Relaxed structures from a DFT study of Hf(OMe)4 adsorbed on bare Cu(111)

They can include metastable forms and reference structures, such as a clean host or a free molecule. Learned potentials proposed many of the starting structures, and made any amorphous part.

A slab (C4Cu64H12HfO4), relaxed in r2SCAN+rVV10 with the first 32 atoms held:
85
Lattice="10.07 0 0 -5.035 8.7209 0 0 0 30" pbc="T T F"
Cu 0 1.454 5
Cu 2.518 1.454 5
Cu 5.035 1.454 5
Cu 7.553 1.454 5
Cu -1.259 3.634 5
Cu 1.259 3.634 5
Cu 3.776 3.634 5
Cu 6.294 3.634 5
Cu -2.518 5.814 5
Cu 0 5.814 5
Cu 2.518 5.814 5
Cu 5.035 5.814 5
Cu -3.776 7.994 5
Cu -1.259 7.994 5
Cu 1.259 7.994 5
Cu 3.776 7.994 5
Cu 1.259 0.727 7.056
Cu 3.776 0.727 7.056
Cu 6.294 0.727 7.056
Cu 8.811 0.727 7.056
Cu 0 2.907 7.056
Cu 2.518 2.907 7.056
Cu 5.035 2.907 7.056
Cu 7.553 2.907 7.056
Cu -1.259 5.087 7.056
Cu 1.259 5.087 7.056
Cu 3.776 5.087 7.056
Cu 6.294 5.087 7.056
Cu -2.518 7.267 7.056
Cu 0 7.267 7.056
Cu 2.518 7.267 7.056
Cu 5.035 7.267 7.056
Cu 2.481 0.02 9.094
Cu 5 0.039 9.132
Cu 7.517 0.004 9.068
Cu 10.031 0.021 9.094
Cu 1.224 2.203 9.091
Cu 3.756 2.193 9.132
Cu 6.237 2.195 9.09
Cu 8.784 2.224 9.094
Cu -0.056 4.374 9.13
Cu 2.477 4.381 9.087
Cu 4.996 4.384 9.084
Cu 7.534 4.377 9.11
Cu -1.295 6.561 9.091
Cu 1.222 6.561 9.09
Cu 3.738 6.559 9.097
Cu 6.254 6.56 9.094
Cu 7.518 1.453 11.024
Cu -0.04 1.464 11.121
Cu 2.454 1.474 11.113
Cu 1.227 3.659 11.115
Cu 3.719 3.689 11.116
Cu 6.237 3.668 11.08
Cu 2.47 5.841 11.135
Cu 4.988 5.841 11.13
Cu -2.574 5.862 11.117
Cu -0.041 5.858 11.112
Cu -3.83 8.019 11.135
Cu -1.317 8.012 11.117
Cu 1.23 8.004 11.13
Cu 3.731 8.017 11.131
Cu 5 1.482 11.271
Cu -1.311 3.651 11.266
O 5.139 1.642 13.283
O -1.549 3.587 13.274
Hf 7.073 2.191 13.704
H 3.181 2.071 13.794
H -0.85 5.458 13.815
H 3.699 0.397 14.087
C 4.017 1.444 14.129
H 0.276 4.113 14.09
C -0.777 4.411 14.134
H 4.427 8.109 14.1
H 2.845 7.36 14.389
O 7.922 0.692 14.492
H 6.374 5.257 14.743
C 3.508 8.176 14.695
H 4.818 4.406 14.792
H 4.276 1.708 15.159
O 6.481 3.239 15.223
H -1.14 4.32 15.162
C 5.806 4.476 15.266
H 3.759 8.054 15.753
H 5.67 4.784 16.307

A slab (C4Cu64H12HfO4), relaxed in r2SCAN+rVV10 with the first 32 atoms held:
85
Lattice="10.07 0 0 -5.035 8.7209 0 0 0 30" pbc="T T F"
Cu 0 1.454 5
Cu 2.518 1.454 5
Cu 5.035 1.454 5
Cu 7.553 1.454 5
Cu -1.259 3.634 5
Cu 1.259 3.634 5
Cu 3.776 3.634 5
Cu 6.294 3.634 5
Cu -2.518 5.814 5
Cu 0 5.814 5
Cu 2.518 5.814 5
Cu 5.035 5.814 5
Cu -3.776 7.994 5
Cu -1.259 7.994 5
Cu 1.259 7.994 5
Cu 3.776 7.994 5
Cu 1.259 0.727 7.056
Cu 3.776 0.727 7.056
Cu 6.294 0.727 7.056
Cu 8.811 0.727 7.056
Cu 0 2.907 7.056
Cu 2.518 2.907 7.056
Cu 5.035 2.907 7.056
Cu 7.553 2.907 7.056
Cu -1.259 5.087 7.056
Cu 1.259 5.087 7.056
Cu 3.776 5.087 7.056
Cu 6.294 5.087 7.056
Cu -2.518 7.267 7.056
Cu 0 7.267 7.056
Cu 2.518 7.267 7.056
Cu 5.035 7.267 7.056
Cu 2.463 0.015 9.13
Cu 4.996 0.022 9.093
Cu 7.503 0.044 9.091
Cu 10.052 0.015 9.089
Cu 1.224 2.204 9.084
Cu 3.742 2.203 9.086
Cu 6.274 2.193 9.132
Cu 8.755 2.196 9.11
Cu -0.035 4.38 9.091
Cu 2.48 4.381 9.098
Cu 4.998 4.378 9.091
Cu 7.515 4.384 9.092
Cu 3.737 6.544 9.065
Cu -1.295 6.561 9.095
Cu 1.224 6.561 9.095
Cu 6.252 6.582 9.132
Cu 3.716 7.988 11.019
Cu -0.036 1.491 11.082
Cu 2.48 1.508 11.113
Cu 4.97 1.478 11.115
Cu -1.295 3.68 11.114
Cu 1.21 3.662 11.131
Cu 3.727 3.662 11.133
Cu 6.242 3.678 11.115
Cu -2.554 5.831 11.121
Cu -0.042 5.837 11.137
Cu 2.468 5.837 11.135
Cu 4.968 5.825 11.123
Cu -1.291 8.017 11.116
Cu 1.205 8.004 11.119
Cu 7.518 1.466 11.261
Cu -3.837 8.025 11.27
O 7.699 1.376 13.274
O -4.017 8.209 13.282
Hf 4.103 8.695 13.706
H 2.949 0.015 13.806
H 6.953 3.224 13.829
H 5.841 1.855 14.045
C 6.888 2.17 14.126
H 1.705 5.887 14.128
H -2.519 7.037 14.089
C -2.89 8.066 14.134
H 3.3 5.132 14.318
O 3.263 7.181 14.476
H -0.308 3.013 14.705
C 2.652 5.939 14.678
H 1.268 2.239 14.96
O -0.375 1.008 15.249
H 7.221 2.066 15.162
H -3.167 8.311 15.163
C 0.231 2.278 15.319
H 2.455 5.79 15.743
H 0.235 2.627 16.355

A slab (C4Cu64H12HfO4), relaxed in r2SCAN+rVV10 with the first 32 atoms held:
85
Lattice="10.07 0 0 -5.035 8.7209 0 0 0 30" pbc="T T F"
Cu 0 1.454 5
Cu 2.518 1.454 5
Cu 5.035 1.454 5
Cu 7.553 1.454 5
Cu -1.259 3.634 5
Cu 1.259 3.634 5
Cu 3.776 3.634 5
Cu 6.294 3.634 5
Cu -2.518 5.814 5
Cu 0 5.814 5
Cu 2.518 5.814 5
Cu 5.035 5.814 5
Cu -3.776 7.994 5
Cu -1.259 7.994 5
Cu 1.259 7.994 5
Cu 3.776 7.994 5
Cu 1.259 0.727 7.056
Cu 3.776 0.727 7.056
Cu 6.294 0.727 7.056
Cu 8.811 0.727 7.056
Cu 0 2.907 7.056
Cu 2.518 2.907 7.056
Cu 5.035 2.907 7.056
Cu 7.553 2.907 7.056
Cu -1.259 5.087 7.056
Cu 1.259 5.087 7.056
Cu 3.776 5.087 7.056
Cu 6.294 5.087 7.056
Cu -2.518 7.267 7.056
Cu 0 7.267 7.056
Cu 2.518 7.267 7.056
Cu 5.035 7.267 7.056
Cu 2.5 0.012 9.123
Cu 4.983 0.012 9.136
Cu 7.514 0.02 9.086
Cu 10.026 0.033 9.089
Cu 1.222 2.199 9.093
Cu 3.739 2.203 9.092
Cu 6.251 2.192 9.089
Cu 8.77 2.217 9.135
Cu 7.522 4.343 9.058
Cu -0.056 4.372 9.121
Cu 2.478 4.382 9.093
Cu 4.995 4.401 9.121
Cu -1.265 6.588 9.056
Cu 1.236 6.564 9.089
Cu 3.754 6.556 9.138
Cu 6.219 6.574 9.057
Cu -2.56 5.844 10.893
Cu -0.047 1.486 11.13
Cu 2.467 1.493 11.126
Cu 4.981 1.478 11.127
Cu 7.494 1.467 11.126
Cu 6.24 3.636 11.097
Cu 1.222 3.659 11.126
Cu 3.72 3.654 11.123
Cu -0.025 5.847 11.093
Cu 2.475 5.836 11.131
Cu -3.841 8.035 11.094
Cu 1.227 8.018 11.129
Cu 3.724 8.038 11.13
Cu -1.327 3.69 11.278
Cu 5.027 5.84 11.278
Cu -1.321 7.992 11.285
O -1.561 4.111 13.391
O 5.501 5.808 13.392
O -1.581 7.59 13.388
Hf -2.567 5.843 13.555
H 3.485 0.803 14.101
H 8.634 2.193 14.135
H 0.089 3.099 14.099
H 3.844 4.811 14.105
H 3.738 6.582 14.126
H 0.007 8.674 14.132
C -0.986 3.179 14.289
C 4.407 5.732 14.288
C -1.071 8.557 14.287
H -1.15 3.498 15.323
H 4.765 5.741 15.323
H -1.26 8.249 15.321
O -2.562 5.848 15.467
C -2.559 5.866 16.862
H -1.548 6.049 17.242
H -3.217 6.656 17.238
H 7.162 4.907 17.26

A slab (C4Cu64H12HfO4), relaxed in r2SCAN+rVV10 with the first 32 atoms held:
85
Lattice="10.07 0 0 -5.035 8.7209 0 0 0 30" pbc="T T F"
Cu 0 1.454 5
Cu 2.518 1.454 5
Cu 5.035 1.454 5
Cu 7.553 1.454 5
Cu -1.259 3.634 5
Cu 1.259 3.634 5
Cu 3.776 3.634 5
Cu 6.294 3.634 5
Cu -2.518 5.814 5
Cu 0 5.814 5
Cu 2.518 5.814 5
Cu 5.035 5.814 5
Cu -3.776 7.994 5
Cu -1.259 7.994 5
Cu 1.259 7.994 5
Cu 3.776 7.994 5
Cu 1.259 0.727 7.056
Cu 3.776 0.727 7.056
Cu 6.294 0.727 7.056
Cu 8.811 0.727 7.056
Cu 0 2.907 7.056
Cu 2.518 2.907 7.056
Cu 5.035 2.907 7.056
Cu 7.553 2.907 7.056
Cu -1.259 5.087 7.056
Cu 1.259 5.087 7.056
Cu 3.776 5.087 7.056
Cu 6.294 5.087 7.056
Cu -2.518 7.267 7.056
Cu 0 7.267 7.056
Cu 2.518 7.267 7.056
Cu 5.035 7.267 7.056
Cu -2.525 4.397 9.049
Cu 2.481 0.021 9.093
Cu 4.997 0.035 9.113
Cu 7.514 0.032 9.111
Cu 10.037 0.023 9.094
Cu 1.222 2.199 9.099
Cu 3.756 2.187 9.117
Cu 6.257 2.18 9.081
Cu 8.754 2.195 9.131
Cu -0.031 4.378 9.098
Cu 2.478 4.375 9.089
Cu 4.979 4.409 9.067
Cu -1.292 6.565 9.095
Cu 1.223 6.557 9.077
Cu 3.755 6.554 9.132
Cu 6.244 6.554 9.134
Cu 6.274 3.711 10.946
Cu -0.046 1.487 11.143
Cu 2.464 1.483 11.146
Cu -1.306 3.678 11.135
Cu 1.213 3.658 11.136
Cu 3.732 3.655 11.102
Cu -2.536 5.844 11.133
Cu -0.045 5.835 11.138
Cu 2.451 5.829 11.113
Cu -3.816 8.044 11.121
Cu -1.314 8.017 11.121
Cu 1.209 7.975 11.082
Cu 3.731 8.038 11.113
Cu 4.978 1.484 11.22
Cu 7.504 1.501 11.225
Cu 4.989 5.842 11.277
O 6.172 1.639 12.983
O 5.109 5.594 13.285
H 1.347 8.363 13.512
Hf 5.703 3.642 13.569
C 6.233 0.62 13.988
H 3.356 6.426 14.011
H 4.773 7.502 13.996
H 2.698 1.769 14.242
C 4.44 6.474 14.174
H -0.921 3.264 14.373
H 2.192 3.456 14.428
H 5.302 0.597 14.561
O 4.213 3.109 14.638
H 7.071 0.819 14.664
O 7.205 3.851 14.731
H -1.156 4.998 14.656
C 2.885 2.693 14.802
C -1.49 3.999 14.957
H 4.655 6.203 15.212
H 2.678 2.514 15.861
H -1.269 3.856 16.019

A slab (C4Cu64H12HfO4), relaxed in rev-vdW-DF2 with the first 32 atoms held:
85
Lattice="10.204 0 0 -5.102 8.8369 0 0 0 30.399" pbc="T T F"
Cu 0 1.473 5.066
Cu 2.551 1.473 5.066
Cu 5.102 1.473 5.066
Cu 7.653 1.473 5.066
Cu -1.276 3.682 5.066
Cu 1.276 3.682 5.066
Cu 3.826 3.682 5.066
Cu 6.378 3.682 5.066
Cu -2.551 5.891 5.066
Cu 0 5.891 5.066
Cu 2.551 5.891 5.066
Cu 5.102 5.891 5.066
Cu -3.826 8.1 5.066
Cu -1.276 8.1 5.066
Cu 1.276 8.1 5.066
Cu 3.826 8.1 5.066
Cu 1.276 0.737 7.15
Cu 3.826 0.737 7.15
Cu 6.378 0.737 7.15
Cu 8.928 0.737 7.15
Cu 0 2.946 7.15
Cu 2.551 2.946 7.15
Cu 5.102 2.946 7.15
Cu 7.653 2.946 7.15
Cu -1.276 5.155 7.15
Cu 1.276 5.155 7.15
Cu 3.826 5.155 7.15
Cu 6.378 5.155 7.15
Cu -2.551 7.364 7.15
Cu 0 7.364 7.15
Cu 2.552 7.364 7.15
Cu 5.102 7.364 7.15
Cu 2.518 0.018 9.211
Cu 7.62 0.004 9.187
Cu 10.168 0.019 9.21
Cu 1.244 2.23 9.207
Cu 6.325 2.223 9.213
Cu -1.3 2.251 9.215
Cu -0.054 4.428 9.249
Cu 2.514 4.437 9.205
Cu 5.067 4.439 9.205
Cu 7.637 4.432 9.23
Cu -1.308 6.646 9.207
Cu 1.242 6.645 9.205
Cu 3.792 6.643 9.214
Cu 6.341 6.645 9.211
Cu 5.07 0.038 9.25
Cu 3.811 2.219 9.251
Cu 7.626 1.47 11.181
Cu 6.327 3.712 11.235
Cu -0.033 1.479 11.266
Cu 2.494 1.49 11.259
Cu 1.25 3.703 11.262
Cu 3.775 3.732 11.265
Cu -2.602 5.937 11.261
Cu -0.035 5.932 11.256
Cu 2.51 5.914 11.283
Cu 5.061 5.914 11.278
Cu -3.874 8.122 11.283
Cu -1.327 8.114 11.262
Cu 1.253 8.105 11.273
Cu 3.787 8.119 11.272
Cu 5.074 1.497 11.418
Cu -1.322 3.696 11.413
O 5.256 1.648 13.461
O -1.589 3.635 13.453
Hf 7.185 2.22 13.91
H 3.269 1.853 14.041
H -0.796 5.473 14.019
H 3.968 0.22 14.256
C 4.18 1.301 14.331
H 0.277 4.062 14.269
C -0.769 4.412 14.324
H 3.257 7.525 14.389
H 4.746 8.485 14.627
O 8.082 0.717 14.655
C 3.693 8.379 14.938
H 4.863 4.349 15.294
H 6.392 5.276 15.269
H 4.442 1.55 15.372
H -1.13 4.322 15.362
O 6.6 3.212 15.474
C 5.882 4.404 15.719
H 3.657 8.166 16.019
H 5.799 4.571 16.806

A slab (C4Cu64H12HfO4), relaxed in vdW-DF2 with the first 32 atoms held:
85
Lattice="10.6168 0 0 -5.3084 9.1944 0 0 0 31.629" pbc="T T F"
Cu 0 1.533 5.271
Cu 2.655 1.533 5.271
Cu 5.308 1.533 5.271
Cu 7.963 1.533 5.271
Cu -1.327 3.831 5.271
Cu 1.327 3.831 5.271
Cu 3.981 3.831 5.271
Cu 6.636 3.831 5.271
Cu -2.655 6.13 5.271
Cu 0 6.13 5.271
Cu 2.655 6.13 5.271
Cu 5.308 6.13 5.271
Cu -3.981 8.428 5.271
Cu -1.327 8.428 5.271
Cu 1.327 8.428 5.271
Cu 3.981 8.428 5.271
Cu 1.327 0.766 7.439
Cu 3.981 0.766 7.439
Cu 6.636 0.766 7.439
Cu 9.289 0.766 7.439
Cu 0 3.065 7.439
Cu 2.655 3.065 7.439
Cu 5.308 3.065 7.439
Cu 7.963 3.065 7.439
Cu -1.327 5.363 7.439
Cu 1.327 5.363 7.439
Cu 3.981 5.363 7.439
Cu 6.636 5.363 7.439
Cu -2.655 7.662 7.439
Cu 0 7.662 7.439
Cu 2.655 7.662 7.439
Cu 5.308 7.662 7.439
Cu 2.632 0.013 9.581
Cu 5.285 0.039 9.628
Cu 7.94 0.001 9.556
Cu 10.592 0.013 9.576
Cu -1.344 2.333 9.591
Cu 1.307 2.316 9.574
Cu 3.98 2.304 9.626
Cu 6.598 2.307 9.593
Cu -2.659 4.606 9.605
Cu -0.049 4.599 9.63
Cu 2.623 4.611 9.57
Cu 5.283 4.615 9.572
Cu -1.348 6.911 9.576
Cu 1.301 6.906 9.572
Cu 3.954 6.905 9.583
Cu 6.608 6.91 9.579
Cu -0.003 1.524 11.717
Cu 2.62 1.544 11.72
Cu 7.958 1.511 11.66
Cu 1.317 3.842 11.724
Cu 3.938 3.88 11.719
Cu 6.593 3.869 11.687
Cu 2.627 6.143 11.748
Cu 5.282 6.15 11.742
Cu -2.688 6.176 11.719
Cu -0.022 6.159 11.721
Cu -4.008 8.443 11.749
Cu -1.359 8.438 11.73
Cu 1.321 8.414 11.725
Cu 3.963 8.434 11.727
Cu 5.306 1.554 11.889
Cu -1.365 3.831 11.882
O 5.614 1.79 14.075
O -1.689 3.645 14.063
Hf 7.58 2.165 14.609
H 3.656 2.21 14.666
H -0.887 5.472 14.681
H 4.139 0.504 14.809
H 0.227 4.088 14.775
C 4.473 1.537 14.939
C -0.807 4.41 14.93
H 3.256 7.679 15.105
H 4.832 8.501 15.089
O 8.491 0.553 15.164
C 3.822 8.523 15.51
H 4.748 1.701 15.985
H -1.082 4.258 15.977
O 7.116 3.011 16.322
H 5.465 4.279 16.491
H 7.05 5.08 16.589
H 3.881 8.432 16.598
C 6.49 4.18 16.865
H 6.463 4.101 17.955
